Relaxed crystal structures

CuFe2TiO6 (P1), relaxed in r2SCAN+U:
{"group": "P1", "cell": {"a": 5.57, "b": 5.345, "c": 5.49, "alpha": 55.93, "beta": 53.33, "gamma": 56.52}, "sites": [["Ti", "1a", 0.146, 0.146, 0.146], ["Fe", "1a", 0.3615, 0.3334, 0.3631], ["Fe", "1a", 0.6546, 0.6381, 0.6362], ["Cu", "1a", 0.8635, 0.8328, 0.8619], ["O", "1a", 0.5594, 0.921, 0.2637], ["O", "1a", 0.2907, 0.4986, 0.9651], ["O", "1a", 0.9502, 0.2349, 0.5613], ["O", "1a", 0.4066, 0.0417, 0.7713], ["O", "1a", 0.7699, 0.4169, 0.0809], ["O", "1a", 0.0588, 0.7444, 0.4514]]}

Mg3Fe9Ti4O24 (P1), relaxed in r2SCAN+U:
{"group": "P1", "cell": {"a": 7.427, "b": 7.464, "c": 8.801, "alpha": 113.16, "beta": 113.14, "gamma": 86.2}, "sites": [["Fe", "1a", 0.285, 0.285, 0.856], ["Fe", "1a", 0.9677, 0.9623, 0.6466], ["Fe", "1a", 0.7167, 0.2131, 0.147], ["Fe", "1a", 0.4682, 0.4634, 0.6479], ["Fe", "1a", 0.2185, 0.7147, 0.1499], ["Fe", "1a", 0.5336, 0.5282, 0.357], ["Fe", "1a", 0.2822, 0.7796, 0.8588], ["Fe", "1a", 0.0299, 0.027, 0.355], ["Fe", "1a", 0.7828, 0.2782, 0.8575], ["Mg", "1a", 0.0365, 0.5326, 0.3608], ["Mg", "1a", 0.7874, 0.7828, 0.861], ["Mg", "1a", 0.5371, 0.0339, 0.3607], ["Ti", "1a", 0.2218, 0.2183, 0.1512], ["Ti", "1a", 0.9723, 0.4663, 0.65], ["Ti", "1a", 0.7204, 0.7156, 0.1492], ["Ti", "1a", 0.4719, 0.9632, 0.6487], ["O", "1a", 0.9429, 0.8017, 0.4035], ["O", "1a", 0.1919, 0.5585, 0.9068], ["O", "1a", 0.694, 0.0527, 0.9037], ["O", "1a", 0.4444, 0.3043, 0.4053], ["O", "1a", 0.7041, 0.0429, 0.6086], ["O", "1a", 0.4567, 0.2944, 0.1111], ["O", "1a", 0.2045, 0.5406, 0.609], ["O", "1a", 0.9556, 0.7929, 0.1096], ["O", "1a", 0.9766, 0.7702, 0.7453], ["O", "1a", 0.4757, 0.2701, 0.7459], ["O", "1a", 0.7269, 0.0192, 0.2439], ["O", "1a", 0.2276, 0.5196, 0.2463], ["O", "1a", 0.0359, 0.2038, 0.5939], ["O", "1a", 0.7927, 0.4563, 0.0998], ["O", "1a", 0.5436, 0.7061, 0.6001], ["O", "1a", 0.2936, 0.9591, 0.1015], ["O", "1a", 0.054, 0.1973, 0.9131], ["O", "1a", 0.8043, 0.4468, 0.4146], ["O", "1a", 0.5535, 0.6951, 0.9138], ["O", "1a", 0.3037, 0.9464, 0.415], ["O", "1a", 0.2836, 0.9597, 0.7444], ["O", "1a", 0.0338, 0.2161, 0.2461], ["O", "1a", 0.7832, 0.4658, 0.7469], ["O", "1a", 0.5332, 0.7171, 0.2471]]}

NiFe2TiO6 (R3), relaxed in HSE06:
{"group": "R3", "cell": {"a": 5.032, "c": 13.757}, "sites": [["Ti", "3a", 0, 0, 0.146], ["Fe", "3a", 0, 0, 0.3522], ["Fe", "3a", 0, 0, 0.6407], ["Ni", "3a", 0, 0, 0.8489], ["O", "9b", 0.2921, -0.0111, 0.2477], ["O", "9b", 0.6769, 0.9869, 0.7486]]}

Mn2RhTiO6 (P1), relaxed in r2SCAN+U:
{"group": "P1", "cell": {"a": 5.064, "b": 5.207, "c": 5.386, "alpha": 115.05, "beta": 90.5, "gamma": 119.94}, "sites": [["Mn", "1a", 0, 0, 0], ["Mn", "1a", 0.2725, 0.5385, 0.8517], ["Ti", "1a", 0.4771, 0.959, 0.4571], ["Rh", "1a", 0.7815, 0.5606, 0.3768], ["O", "1a", 0.0855, 0.4798, 0.1615], ["O", "1a", 0.1916, 0.0398, 0.6414], ["O", "1a", 0.4032, 0.0708, 0.1695], ["O", "1a", 0.5533, 0.7364, 0.6446], ["O", "1a", 0.6607, 0.735, 0.1517], ["O", "1a", 0.8719, 0.3964, 0.6339]]}

NiFe2TiO6 (Imma), relaxed in r2SCAN+U:
{"group": "Imma", "cell": {"a": 5.986, "b": 17.609, "c": 8.292}, "sites": [["Fe", "4e", 0, 0.25, 0.8782], ["Fe", "8h", 0, 0.0861, 0.1132], ["Fe", "4c", 0.25, 0.25, 0.25], ["Ti", "8g", 0.25, 0.9229, 0.25], ["Ni", "8h", 0, 0.1652, 0.4996], ["O", "8h", 0, 0.9927, 0.2366], ["O", "8h", 0, 0.1716, 0.2519], ["O", "8h", 0, 0.1589, 0.7455], ["O", "16j", 0.2492, 0.0894, 0.9799], ["O", "8i", 0.2585, 0.25, 0.008]]}
